Relaxed structures from a DFT study of an adlayer of atomic N on Al-terminated Al3Ta(110)

They can include metastable forms and reference structures, such as a clean host or a free molecule. Learned potentials proposed many of the starting structures, and made any amorphous part.

A slab (Al66NTa18), relaxed in rev-vdW-DF2 with the first 48 atoms held:
85
Lattice="10.8783 0 0 -2.7196 12.8247 0 0 0 22.5" pbc="T T F"
Al 1.36 2.138 6
Al 4.079 2.138 6
Al 6.799 2.138 6
Al 9.518 2.138 6
Al -1.36 6.412 6
Al 1.36 6.412 6
Al 4.079 6.412 6
Al 6.799 6.412 6
Al -1.36 10.687 6
Al 1.36 10.687 6
Al 4.079 10.687 6
Al 6.799 10.687 6
Al 0 0 7.36
Ta 2.72 0 7.36
Al 5.439 0 7.36
Ta 8.159 0 7.36
Ta 0 4.275 7.36
Al 2.72 4.275 7.36
Ta 5.439 4.275 7.36
Al 8.159 4.275 7.36
Al 0 8.55 7.36
Ta 2.72 8.55 7.36
Al 5.439 8.55 7.36
Ta 8.159 8.55 7.36
Al 1.36 2.138 8.72
Al 4.079 2.138 8.72
Al 6.799 2.138 8.72
Al 9.518 2.138 8.72
Al -1.36 6.412 8.72
Al 1.36 6.412 8.72
Al 4.079 6.412 8.72
Al 6.799 6.412 8.72
Al -1.36 10.687 8.72
Al 1.36 10.687 8.72
Al 4.079 10.687 8.72
Al 6.799 10.687 8.72
Ta 0 0 10.079
Al 2.72 0 10.079
Ta 5.439 0 10.079
Al 8.159 0 10.079
Al 0 4.275 10.079
Ta 2.72 4.275 10.079
Al 5.439 4.275 10.079
Ta 8.159 4.275 10.079
Ta 0 8.55 10.079
Al 2.72 8.55 10.079
Ta 5.439 8.55 10.079
Al 8.159 8.55 10.079
Al 1.359 2.134 11.405
Al 4.074 2.15 11.432
Al 6.803 2.149 11.432
Al 9.519 2.131 11.407
Al 1.362 6.415 11.407
Al 4.072 6.407 11.438
Al 6.804 6.407 11.439
Al 9.516 6.415 11.407
Al -1.359 10.691 11.412
Al 1.358 10.69 11.409
Al 4.077 10.689 11.412
Al 6.8 10.691 11.412
Ta 2.717 0.006 12.778
Ta 8.157 0 12.786
Ta -0.004 4.253 12.757
Ta 2.717 8.563 12.786
Ta 8.159 8.558 12.79
Ta 5.437 4.4 12.948
Al 0 0.002 12.991
Al 5.435 0.029 13.002
Al 2.691 4.29 12.982
Al 8.182 4.287 12.982
Al -0.001 8.557 13.004
Al 5.437 8.586 12.95
Al 1.367 2.136 14.044
Al 9.508 2.134 14.045
Al -1.31 6.391 14.046
Al 1.308 6.394 14.046
Al 1.357 10.704 14.047
Al 4.093 2.143 14.101
Al 6.779 2.142 14.103
Al -1.359 10.695 14.052
Al 4.067 10.714 14.06
Al 6.805 10.706 14.065
Al 3.912 6.511 14.157
Al 6.962 6.509 14.158
N 5.437 5.612 14.61

A slab (Al66NTa18), relaxed in rev-vdW-DF2 with the first 48 atoms held:
85
Lattice="10.8783 0 0 -2.7196 12.8247 0 0 0 22.5" pbc="T T F"
Al 1.36 2.138 6
Al 4.079 2.138 6
Al 6.799 2.138 6
Al 9.518 2.138 6
Al -1.36 6.412 6
Al 1.36 6.412 6
Al 4.079 6.412 6
Al 6.799 6.412 6
Al -1.36 10.687 6
Al 1.36 10.687 6
Al 4.079 10.687 6
Al 6.799 10.687 6
Al 0 0 7.36
Ta 2.72 0 7.36
Al 5.439 0 7.36
Ta 8.159 0 7.36
Ta 0 4.275 7.36
Al 2.72 4.275 7.36
Ta 5.439 4.275 7.36
Al 8.159 4.275 7.36
Al 0 8.55 7.36
Ta 2.72 8.55 7.36
Al 5.439 8.55 7.36
Ta 8.159 8.55 7.36
Al 1.36 2.138 8.72
Al 4.079 2.138 8.72
Al 6.799 2.138 8.72
Al 9.518 2.138 8.72
Al -1.36 6.412 8.72
Al 1.36 6.412 8.72
Al 4.079 6.412 8.72
Al 6.799 6.412 8.72
Al -1.36 10.687 8.72
Al 1.36 10.687 8.72
Al 4.079 10.687 8.72
Al 6.799 10.687 8.72
Ta 0 0 10.079
Al 2.72 0 10.079
Ta 5.439 0 10.079
Al 8.159 0 10.079
Al 0 4.275 10.079
Ta 2.72 4.275 10.079
Al 5.439 4.275 10.079
Ta 8.159 4.275 10.079
Ta 0 8.55 10.079
Al 2.72 8.55 10.079
Ta 5.439 8.55 10.079
Al 8.159 8.55 10.079
Al 1.375 2.138 11.425
Al 4.075 2.129 11.41
Al 6.788 2.135 11.402
Al 9.532 2.128 11.43
Al -1.348 6.424 11.431
Al 1.373 6.409 11.425
Al 4.073 6.42 11.409
Al 6.788 6.418 11.402
Al -1.377 10.678 11.416
Al 1.35 10.684 11.411
Al 4.071 10.694 11.419
Al 6.784 10.692 11.425
Ta 8.143 0.068 12.825
Ta 0.043 4.273 12.769
Ta 5.364 4.277 12.774
Al 7.973 4.277 12.816
Ta 8.139 8.499 12.828
Ta 2.706 8.56 12.782
Ta -0.018 12.799 12.785
Al 10.872 -0.001 12.992
Al 2.707 4.272 13.023
Al -0.003 8.536 12.989
Al 5.414 8.568 13.01
Al 2.697 12.82 13.003
Al 1.352 2.104 14.086
Al 4.023 2.128 14.056
Al 6.699 2.142 14.051
N 9.312 4.273 14.118
Al 1.35 6.435 14.087
Al 4.026 6.421 14.055
Al 6.703 6.418 14.05
Al -1.383 10.666 14.068
Al 1.357 10.681 14.055
Al 4.079 10.707 14.064
Al 6.776 10.697 14.08
Al 9.522 2.308 14.213
Al 9.522 6.238 14.227

A slab (Al66N3Ta18), relaxed in rev-vdW-DF2 with the first 48 atoms held:
87
Lattice="10.8783 0 0 -2.7196 12.8247 0 0 0 22.5" pbc="T T F"
Al 1.36 2.138 6
Al 4.079 2.138 6
Al 6.799 2.138 6
Al 9.518 2.138 6
Al -1.36 6.412 6
Al 1.36 6.412 6
Al 4.079 6.412 6
Al 6.799 6.412 6
Al -1.36 10.687 6
Al 1.36 10.687 6
Al 4.079 10.687 6
Al 6.799 10.687 6
Al 0 0 7.36
Ta 2.72 0 7.36
Al 5.439 0 7.36
Ta 8.159 0 7.36
Ta 0 4.275 7.36
Al 2.72 4.275 7.36
Ta 5.439 4.275 7.36
Al 8.159 4.275 7.36
Al 0 8.55 7.36
Ta 2.72 8.55 7.36
Al 5.439 8.55 7.36
Ta 8.159 8.55 7.36
Al 1.36 2.138 8.72
Al 4.079 2.138 8.72
Al 6.799 2.138 8.72
Al 9.518 2.138 8.72
Al -1.36 6.412 8.72
Al 1.36 6.412 8.72
Al 4.079 6.412 8.72
Al 6.799 6.412 8.72
Al -1.36 10.687 8.72
Al 1.36 10.687 8.72
Al 4.079 10.687 8.72
Al 6.799 10.687 8.72
Ta 0 0 10.079
Al 2.72 0 10.079
Ta 5.439 0 10.079
Al 8.159 0 10.079
Al 0 4.275 10.079
Ta 2.72 4.275 10.079
Al 5.439 4.275 10.079
Ta 8.159 4.275 10.079
Ta 0 8.55 10.079
Al 2.72 8.55 10.079
Ta 5.439 8.55 10.079
Al 8.159 8.55 10.079
Al 1.365 2.143 11.402
Al 6.812 2.14 11.443
Al 9.534 2.119 11.426
Al 4.082 2.15 11.421
Al -1.358 6.407 11.405
Al 1.347 6.419 11.431
Al 4.051 6.399 11.44
Al 6.815 6.396 11.435
Al -1.359 10.694 11.405
Al 1.346 10.683 11.431
Al 4.051 10.698 11.441
Al 6.813 10.702 11.432
Ta 0.004 4.252 12.743
Ta 2.69 8.552 12.726
Ta 2.726 0.038 12.753
Ta 8.224 8.548 12.785
Al 5.418 0.026 12.945
Al 5.588 8.548 12.879
Al 2.693 4.271 12.953
Al 8.186 4.273 12.976
Ta 5.445 4.421 12.979
Al 0.032 8.553 13.033
Ta 5.439 12.661 12.968
Al -2.698 12.808 12.977
Al 1.336 2.134 14.049
Al -1.273 6.376 14.047
Al -1.269 10.722 14.048
Al 4.087 2.15 14.101
Al 9.497 2.141 14.097
Al 1.361 6.352 14.107
Al 7.004 6.472 14.148
Al 1.364 10.766 14.107
Al 6.808 2.122 14.155
N 4.228 8.552 14.198
Al 7.005 10.617 14.156
Al 3.888 6.699 14.547
Al 3.889 10.408 14.535
N 5.398 5.665 14.585
N 5.403 11.436 14.587

A slab (Al66N3Ta18), relaxed in rev-vdW-DF2 with the first 48 atoms held:
87
Lattice="10.8783 0 0 -2.7196 12.8247 0 0 0 22.5" pbc="T T F"
Al 1.36 2.138 6
Al 4.079 2.138 6
Al 6.799 2.138 6
Al 9.518 2.138 6
Al -1.36 6.412 6
Al 1.36 6.412 6
Al 4.079 6.412 6
Al 6.799 6.412 6
Al -1.36 10.687 6
Al 1.36 10.687 6
Al 4.079 10.687 6
Al 6.799 10.687 6
Al 0 0 7.36
Ta 2.72 0 7.36
Al 5.439 0 7.36
Ta 8.159 0 7.36
Ta 0 4.275 7.36
Al 2.72 4.275 7.36
Ta 5.439 4.275 7.36
Al 8.159 4.275 7.36
Al 0 8.55 7.36
Ta 2.72 8.55 7.36
Al 5.439 8.55 7.36
Ta 8.159 8.55 7.36
Al 1.36 2.138 8.72
Al 4.079 2.138 8.72
Al 6.799 2.138 8.72
Al 9.518 2.138 8.72
Al -1.36 6.412 8.72
Al 1.36 6.412 8.72
Al 4.079 6.412 8.72
Al 6.799 6.412 8.72
Al -1.36 10.687 8.72
Al 1.36 10.687 8.72
Al 4.079 10.687 8.72
Al 6.799 10.687 8.72
Ta 0 0 10.079
Al 2.72 0 10.079
Ta 5.439 0 10.079
Al 8.159 0 10.079
Al 0 4.275 10.079
Ta 2.72 4.275 10.079
Al 5.439 4.275 10.079
Ta 8.159 4.275 10.079
Ta 0 8.55 10.079
Al 2.72 8.55 10.079
Ta 5.439 8.55 10.079
Al 8.159 8.55 10.079
Al 1.374 2.138 11.424
Al 4.072 2.147 11.434
Al 6.808 2.146 11.436
Al 9.512 2.139 11.425
Al 1.362 6.415 11.441
Al 4.088 6.416 11.438
Al 6.806 6.407 11.426
Al 9.511 6.402 11.421
Al -1.356 10.686 11.41
Al 1.352 10.686 11.428
Al 4.09 10.689 11.434
Al 6.8 10.687 11.412
Ta 8.162 8.533 12.742
Ta 2.724 0.005 12.765
Ta 8.164 0.006 12.773
Ta 0.011 4.136 12.929
Al 2.731 4.289 12.938
Al 8.166 4.271 12.943
Ta 5.445 4.438 12.93
Al 5.473 8.608 12.934
Ta 2.731 8.679 12.949
Al 8.165 12.785 12.949
Al 5.442 0.052 12.964
Al -0.024 8.555 12.983
Al 4.152 2.176 14.124
Al 6.741 2.172 14.131
Al -1.285 6.393 14.092
Al 1.32 6.395 14.142
Al -1.399 10.64 14.062
Al 6.856 10.66 14.082
Al 1.547 2.022 14.152
Al 9.348 2.023 14.162
Al 3.902 6.506 14.199
Al 6.991 6.54 14.158
Al 1.188 10.793 14.154
Al 4.254 10.813 14.171
N 0.01 2.947 14.556
N 5.467 5.612 14.573
N 2.725 9.895 14.583

A slab (Al66N3Ta18), relaxed in rev-vdW-DF2 with the first 48 atoms held:
87
Lattice="10.8783 0 0 -2.7196 12.8247 0 0 0 22.5" pbc="T T F"
Al 1.36 2.138 6
Al 4.079 2.138 6
Al 6.799 2.138 6
Al 9.518 2.138 6
Al -1.36 6.412 6
Al 1.36 6.412 6
Al 4.079 6.412 6
Al 6.799 6.412 6
Al -1.36 10.687 6
Al 1.36 10.687 6
Al 4.079 10.687 6
Al 6.799 10.687 6
Al 0 0 7.36
Ta 2.72 0 7.36
Al 5.439 0 7.36
Ta 8.159 0 7.36
Ta 0 4.275 7.36
Al 2.72 4.275 7.36
Ta 5.439 4.275 7.36
Al 8.159 4.275 7.36
Al 0 8.55 7.36
Ta 2.72 8.55 7.36
Al 5.439 8.55 7.36
Ta 8.159 8.55 7.36
Al 1.36 2.138 8.72
Al 4.079 2.138 8.72
Al 6.799 2.138 8.72
Al 9.518 2.138 8.72
Al -1.36 6.412 8.72
Al 1.36 6.412 8.72
Al 4.079 6.412 8.72
Al 6.799 6.412 8.72
Al -1.36 10.687 8.72
Al 1.36 10.687 8.72
Al 4.079 10.687 8.72
Al 6.799 10.687 8.72
Ta 0 0 10.079
Al 2.72 0 10.079
Ta 5.439 0 10.079
Al 8.159 0 10.079
Al 0 4.275 10.079
Ta 2.72 4.275 10.079
Al 5.439 4.275 10.079
Ta 8.159 4.275 10.079
Ta 0 8.55 10.079
Al 2.72 8.55 10.079
Ta 5.439 8.55 10.079
Al 8.159 8.55 10.079
Al 6.807 2.138 11.438
Al 9.521 2.121 11.445
Al 1.351 2.151 11.405
Al 4.066 2.159 11.397
Al 1.348 6.429 11.436
Al 4.066 6.417 11.438
Al 6.789 6.401 11.41
Al 9.515 6.403 11.4
Al -1.361 10.677 11.395
Al 1.352 10.674 11.423
Al 4.101 10.698 11.448
Al 6.815 10.703 11.438
Ta 2.651 0.033 12.748
Al 5.248 0.071 12.794
Ta 5.42 4.24 12.822
Ta -0.013 4.293 12.759
Ta 8.165 8.502 12.751
Al 5.47 8.479 12.922
Al 2.687 4.336 12.983
Al 8.165 4.26 12.971
Al -0.004 8.567 12.976
Ta 2.731 8.752 12.998
Ta 5.484 12.716 12.987
Al -2.709 12.817 12.966
Al 1.287 2.158 14.046
Al 3.956 2.197 14.041
Al -1.335 6.405 14.042
Al -1.357 10.673 14.029
Al 9.502 2.188 14.128
Al 1.384 6.434 14.121
Al 4.052 6.429 14.132
Al 6.804 6.369 14.076
Al 6.999 10.487 14.113
Al 1.163 10.789 14.09
N 6.385 0.276 14.235
Al 6.808 2.128 14.213
N 2.779 10.019 14.6
N 5.683 11.528 14.702
Al 3.923 11.39 14.905

A slab (Al66N3Ta18), relaxed in rev-vdW-DF2 with the first 48 atoms held:
87
Lattice="10.8783 0 0 -2.7196 12.8247 0 0 0 22.5" pbc="T T F"
Al 1.36 2.138 6
Al 4.079 2.138 6
Al 6.799 2.138 6
Al 9.518 2.138 6
Al -1.36 6.412 6
Al 1.36 6.412 6
Al 4.079 6.412 6
Al 6.799 6.412 6
Al -1.36 10.687 6
Al 1.36 10.687 6
Al 4.079 10.687 6
Al 6.799 10.687 6
Al 0 0 7.36
Ta 2.72 0 7.36
Al 5.439 0 7.36
Ta 8.159 0 7.36
Ta 0 4.275 7.36
Al 2.72 4.275 7.36
Ta 5.439 4.275 7.36
Al 8.159 4.275 7.36
Al 0 8.55 7.36
Ta 2.72 8.55 7.36
Al 5.439 8.55 7.36
Ta 8.159 8.55 7.36
Al 1.36 2.138 8.72
Al 4.079 2.138 8.72
Al 6.799 2.138 8.72
Al 9.518 2.138 8.72
Al -1.36 6.412 8.72
Al 1.36 6.412 8.72
Al 4.079 6.412 8.72
Al 6.799 6.412 8.72
Al -1.36 10.687 8.72
Al 1.36 10.687 8.72
Al 4.079 10.687 8.72
Al 6.799 10.687 8.72
Ta 0 0 10.079
Al 2.72 0 10.079
Ta 5.439 0 10.079
Al 8.159 0 10.079
Al 0 4.275 10.079
Ta 2.72 4.275 10.079
Al 5.439 4.275 10.079
Ta 8.159 4.275 10.079
Ta 0 8.55 10.079
Al 2.72 8.55 10.079
Ta 5.439 8.55 10.079
Al 8.159 8.55 10.079
Al 1.351 2.136 11.43
Al 4.073 2.142 11.448
Al 9.518 2.136 11.4
Al 6.803 2.151 11.43
Al -1.356 6.425 11.43
Al 1.359 6.411 11.4
Al 4.07 6.411 11.43
Al 6.793 6.416 11.448
Al -1.366 10.691 11.448
Al 1.364 10.7 11.431
Al 4.078 10.686 11.4
Al 6.79 10.686 11.43
Ta -0.008 4.27 12.752
Ta 2.712 8.545 12.752
Ta 5.431 12.82 12.752
Al 10.843 0.043 12.92
Al 2.684 4.318 12.92
Al 5.403 8.593 12.92
Al 5.457 0.046 12.982
Ta 2.704 0.149 12.953
Al 8.176 4.321 12.982
Ta 5.424 4.424 12.953
Al 0.018 8.596 12.982
Ta 8.144 8.699 12.954
Al 6.822 2.126 14.107
Al 9.437 2.14 14.059
Al -1.336 6.4 14.107
Al 1.278 6.415 14.059
Al 1.383 10.676 14.107
Al 3.998 10.69 14.059
Al 4.259 2.218 14.218
Al 1.173 2.266 14.169
Al 3.893 6.54 14.17
Al 6.978 6.493 14.218
Al -1.18 10.77 14.218
Al 6.612 10.817 14.169
N 2.69 1.348 14.604
N 5.409 5.623 14.604
N 8.129 9.898 14.604

A slab (Al66N6Ta18), relaxed in rev-vdW-DF2 with the first 48 atoms held:
90
Lattice="10.8783 0 0 -2.7196 12.8247 0 0 0 22.5" pbc="T T F"
Al 1.36 2.138 6
Al 4.079 2.138 6
Al 6.799 2.138 6
Al 9.518 2.138 6
Al -1.36 6.412 6
Al 1.36 6.412 6
Al 4.079 6.412 6
Al 6.799 6.412 6
Al -1.36 10.687 6
Al 1.36 10.687 6
Al 4.079 10.687 6
Al 6.799 10.687 6
Al 0 0 7.36
Ta 2.72 0 7.36
Al 5.439 0 7.36
Ta 8.159 0 7.36
Ta 0 4.275 7.36
Al 2.72 4.275 7.36
Ta 5.439 4.275 7.36
Al 8.159 4.275 7.36
Al 0 8.55 7.36
Ta 2.72 8.55 7.36
Al 5.439 8.55 7.36
Ta 8.159 8.55 7.36
Al 1.36 2.138 8.72
Al 4.079 2.138 8.72
Al 6.799 2.138 8.72
Al 9.518 2.138 8.72
Al -1.36 6.412 8.72
Al 1.36 6.412 8.72
Al 4.079 6.412 8.72
Al 6.799 6.412 8.72
Al -1.36 10.687 8.72
Al 1.36 10.687 8.72
Al 4.079 10.687 8.72
Al 6.799 10.687 8.72
Ta 0 0 10.079
Al 2.72 0 10.079
Ta 5.439 0 10.079
Al 8.159 0 10.079
Al 0 4.275 10.079
Ta 2.72 4.275 10.079
Al 5.439 4.275 10.079
Ta 8.159 4.275 10.079
Ta 0 8.55 10.079
Al 2.72 8.55 10.079
Ta 5.439 8.55 10.079
Al 8.159 8.55 10.079
Al 1.391 2.13 11.399
Al 4.104 2.147 11.438
Al 6.802 2.141 11.432
Al 9.541 2.123 11.4
Al 1.346 6.444 11.417
Al 1.356 10.681 11.42
Al 4.089 10.688 11.406
Al 6.819 10.707 11.416
Al 4.074 6.403 11.475
Al 6.798 6.404 11.459
Al -1.353 6.47 11.491
Al -1.336 10.629 11.478
Al 5.954 8.596 12.717
Ta 8.211 0.015 12.834
Ta 0.094 4.225 12.766
Al 8.331 4.211 12.796
Ta 0.053 12.817 12.759
Al 0.084 0.009 12.869
Al 5.459 0.016 12.936
Al 2.768 4.217 12.905
Ta 2.7 8.504 12.927
Ta 5.432 4.409 12.979
Al -0.082 8.533 12.959
Al 1.462 2.099 14.073
Al 4.123 2.072 14.14
Al 9.652 2.082 14.055
Al 1.344 6.247 14.068
Ta 8.32 8.437 14.081
N 4.689 8.849 14.081
Al 1.449 10.728 14.092
Al 4.113 10.662 14.123
Al 6.799 2.084 14.209
Al -1.156 6.109 14.227
Al 6.804 10.978 14.245
N 7.212 3.925 14.261
Al -1.151 10.87 14.257
N 5.218 5.654 14.678
N 2.541 7.415 14.682
Al 4.305 7.189 14.784
Al 6.961 5.533 15.092
N 8.206 10.107 15.076
N 8.256 6.797 15.166

A slab (Al66N6Ta18), relaxed in rev-vdW-DF2 with the first 48 atoms held:
90
Lattice="10.8783 0 0 -2.7196 12.8247 0 0 0 22.5" pbc="T T F"
Al 1.36 2.138 6
Al 4.079 2.138 6
Al 6.799 2.138 6
Al 9.518 2.138 6
Al -1.36 6.412 6
Al 1.36 6.412 6
Al 4.079 6.412 6
Al 6.799 6.412 6
Al -1.36 10.687 6
Al 1.36 10.687 6
Al 4.079 10.687 6
Al 6.799 10.687 6
Al 0 0 7.36
Ta 2.72 0 7.36
Al 5.439 0 7.36
Ta 8.159 0 7.36
Ta 0 4.275 7.36
Al 2.72 4.275 7.36
Ta 5.439 4.275 7.36
Al 8.159 4.275 7.36
Al 0 8.55 7.36
Ta 2.72 8.55 7.36
Al 5.439 8.55 7.36
Ta 8.159 8.55 7.36
Al 1.36 2.138 8.72
Al 4.079 2.138 8.72
Al 6.799 2.138 8.72
Al 9.518 2.138 8.72
Al -1.36 6.412 8.72
Al 1.36 6.412 8.72
Al 4.079 6.412 8.72
Al 6.799 6.412 8.72
Al -1.36 10.687 8.72
Al 1.36 10.687 8.72
Al 4.079 10.687 8.72
Al 6.799 10.687 8.72
Ta 0 0 10.079
Al 2.72 0 10.079
Ta 5.439 0 10.079
Al 8.159 0 10.079
Al 0 4.275 10.079
Ta 2.72 4.275 10.079
Al 5.439 4.275 10.079
Ta 8.159 4.275 10.079
Ta 0 8.55 10.079
Al 2.72 8.55 10.079
Ta 5.439 8.55 10.079
Al 8.159 8.55 10.079
Al 4.077 2.142 11.447
Al 6.807 2.141 11.437
Al 9.521 2.139 11.432
Al -1.359 6.412 11.429
Al 1.368 6.422 11.44
Al 4.051 6.408 11.427
Al 6.801 6.391 11.428
Al -1.354 10.694 11.444
Al 1.362 10.688 11.43
Al 4.058 10.704 11.434
Al 1.363 2.143 11.453
Al 6.81 10.691 11.453
Ta 2.73 8.555 12.696
Al 5.566 8.549 12.849
Al 10.87 0.013 12.864
Ta 2.723 0.118 12.937
Al 5.434 0.053 12.886
Ta -0.019 4.171 12.928
Al 2.697 4.292 12.892
Al 8.122 4.293 12.915
Ta 8.233 8.655 12.941
Ta 5.433 12.694 12.945
Ta 5.413 4.463 12.952
Al 0.084 8.564 12.976
Al -1.276 6.413 14.119
Al 1.423 10.714 14.116
Al 1.359 2.146 14.205
Al 9.272 2.103 14.198
Al 6.758 2.156 14.152
Al 4.234 2.276 14.24
Al 1.356 6.4 14.159
Al 7.011 6.461 14.17
N 4.264 8.552 14.235
Al -1.11 10.713 14.211
Al 6.855 10.757 14.197
N 5.381 5.664 14.566
Al 3.883 6.724 14.579
Al 3.87 10.356 14.612
N 5.267 11.534 14.617
N 2.819 1.2 14.684
N -0.12 3.07 14.651
N 8.273 9.771 14.687

A slab (Al66N6Ta18), relaxed in rev-vdW-DF2 with the first 48 atoms held:
90
Lattice="10.8783 0 0 -2.7196 12.8247 0 0 0 22.5" pbc="T T F"
Al 1.36 2.138 6
Al 4.079 2.138 6
Al 6.799 2.138 6
Al 9.518 2.138 6
Al -1.36 6.412 6
Al 1.36 6.412 6
Al 4.079 6.412 6
Al 6.799 6.412 6
Al -1.36 10.687 6
Al 1.36 10.687 6
Al 4.079 10.687 6
Al 6.799 10.687 6
Al 0 0 7.36
Ta 2.72 0 7.36
Al 5.439 0 7.36
Ta 8.159 0 7.36
Ta 0 4.275 7.36
Al 2.72 4.275 7.36
Ta 5.439 4.275 7.36
Al 8.159 4.275 7.36
Al 0 8.55 7.36
Ta 2.72 8.55 7.36
Al 5.439 8.55 7.36
Ta 8.159 8.55 7.36
Al 1.36 2.138 8.72
Al 4.079 2.138 8.72
Al 6.799 2.138 8.72
Al 9.518 2.138 8.72
Al -1.36 6.412 8.72
Al 1.36 6.412 8.72
Al 4.079 6.412 8.72
Al 6.799 6.412 8.72
Al -1.36 10.687 8.72
Al 1.36 10.687 8.72
Al 4.079 10.687 8.72
Al 6.799 10.687 8.72
Ta 0 0 10.079
Al 2.72 0 10.079
Ta 5.439 0 10.079
Al 8.159 0 10.079
Al 0 4.275 10.079
Ta 2.72 4.275 10.079
Al 5.439 4.275 10.079
Ta 8.159 4.275 10.079
Ta 0 8.55 10.079
Al 2.72 8.55 10.079
Ta 5.439 8.55 10.079
Al 8.159 8.55 10.079
Al 1.367 2.15 11.414
Al 4.093 2.148 11.43
Al 6.812 2.135 11.442
Al 9.534 2.129 11.42
Al 1.362 6.421 11.416
Al 4.068 6.396 11.425
Al 1.363 10.695 11.428
Al 4.067 10.701 11.424
Al -1.322 6.445 11.481
Al 6.805 6.419 11.463
Al -1.34 10.657 11.507
Al 6.811 10.676 11.465
Ta 0.022 4.263 12.733
Ta 2.743 8.565 12.712
Al 5.822 8.548 12.822
Al -0.004 0.029 12.87
Al 5.436 0.073 12.887
Ta 2.736 0.158 12.918
Al 2.702 4.29 12.908
Al 8.181 4.25 12.878
Ta 5.422 4.391 12.939
Ta 5.423 12.702 12.909
Al 0.048 8.567 12.986
Ta 8.377 8.552 13.905
Al 9.433 2.145 14.119
Al 1.449 6.424 14.076
N 4.4 8.55 14.114
Al 1.443 10.719 14.108
Al 6.834 2.113 14.177
Al 4.253 2.242 14.211
Al 1.159 2.266 14.175
Al -1.079 6.128 14.292
Al 6.934 6.198 14.278
Al -1.073 10.925 14.319
Al 6.918 10.893 14.271
Al 3.94 6.752 14.519
Al 3.943 10.352 14.486
N 2.689 1.347 14.567
N 5.287 5.545 14.63
N 5.271 11.58 14.602
N 8.368 6.996 15.085
N 8.336 10.092 15.101

A slab (Al66N6Ta18), relaxed in rev-vdW-DF2 with the first 48 atoms held:
90
Lattice="10.8783 0 0 -2.7196 12.8247 0 0 0 22.5" pbc="T T F"
Al 1.36 2.138 6
Al 4.079 2.138 6
Al 6.799 2.138 6
Al 9.518 2.138 6
Al -1.36 6.412 6
Al 1.36 6.412 6
Al 4.079 6.412 6
Al 6.799 6.412 6
Al -1.36 10.687 6
Al 1.36 10.687 6
Al 4.079 10.687 6
Al 6.799 10.687 6
Al 0 0 7.36
Ta 2.72 0 7.36
Al 5.439 0 7.36
Ta 8.159 0 7.36
Ta 0 4.275 7.36
Al 2.72 4.275 7.36
Ta 5.439 4.275 7.36
Al 8.159 4.275 7.36
Al 0 8.55 7.36
Ta 2.72 8.55 7.36
Al 5.439 8.55 7.36
Ta 8.159 8.55 7.36
Al 1.36 2.138 8.72
Al 4.079 2.138 8.72
Al 6.799 2.138 8.72
Al 9.518 2.138 8.72
Al -1.36 6.412 8.72
Al 1.36 6.412 8.72
Al 4.079 6.412 8.72
Al 6.799 6.412 8.72
Al -1.36 10.687 8.72
Al 1.36 10.687 8.72
Al 4.079 10.687 8.72
Al 6.799 10.687 8.72
Ta 0 0 10.079
Al 2.72 0 10.079
Ta 5.439 0 10.079
Al 8.159 0 10.079
Al 0 4.275 10.079
Ta 2.72 4.275 10.079
Al 5.439 4.275 10.079
Ta 8.159 4.275 10.079
Ta 0 8.55 10.079
Al 2.72 8.55 10.079
Ta 5.439 8.55 10.079
Al 8.159 8.55 10.079
Al 1.365 2.148 11.433
Al 4.086 2.149 11.441
Al 6.812 2.138 11.442
Al 9.518 2.131 11.427
Al 1.363 6.415 11.439
Al 4.048 6.419 11.43
Al 6.816 6.39 11.421
Al 9.519 6.396 11.436
Al 1.359 10.693 11.442
Al 4.054 10.698 11.431
Al -1.356 10.689 11.456
Al 6.802 10.682 11.457
Ta 2.702 8.557 12.699
Al 5.543 8.515 12.834
Al 5.433 0.049 12.892
Al 10.864 0.009 12.867
Ta -0.001 4.118 12.916
Al 2.708 4.266 12.912
Al 8.146 4.281 12.93
Ta 5.432 4.451 12.923
Al 0.063 8.508 12.948
Ta 8.216 8.606 12.919
Ta 5.428 12.7 12.939
Ta 0 12.751 12.945
Al -1.274 6.364 14.145
Al 1.549 2.078 14.217
Al 9.269 2.101 14.189
Al 4.12 2.223 14.167
Al 6.716 2.181 14.166
Al 1.341 6.363 14.161
Al 7.012 6.438 14.162
N 4.277 8.566 14.24
Al -1.248 10.536 14.236
Al 1.519 10.677 14.174
Al 6.871 10.81 14.218
N 5.367 5.651 14.531
Al 3.884 6.728 14.52
N -0.025 2.947 14.56
N 5.281 11.565 14.624
N 8.138 9.662 14.745
Al 3.924 10.355 14.702
N 0.056 11.7 14.67
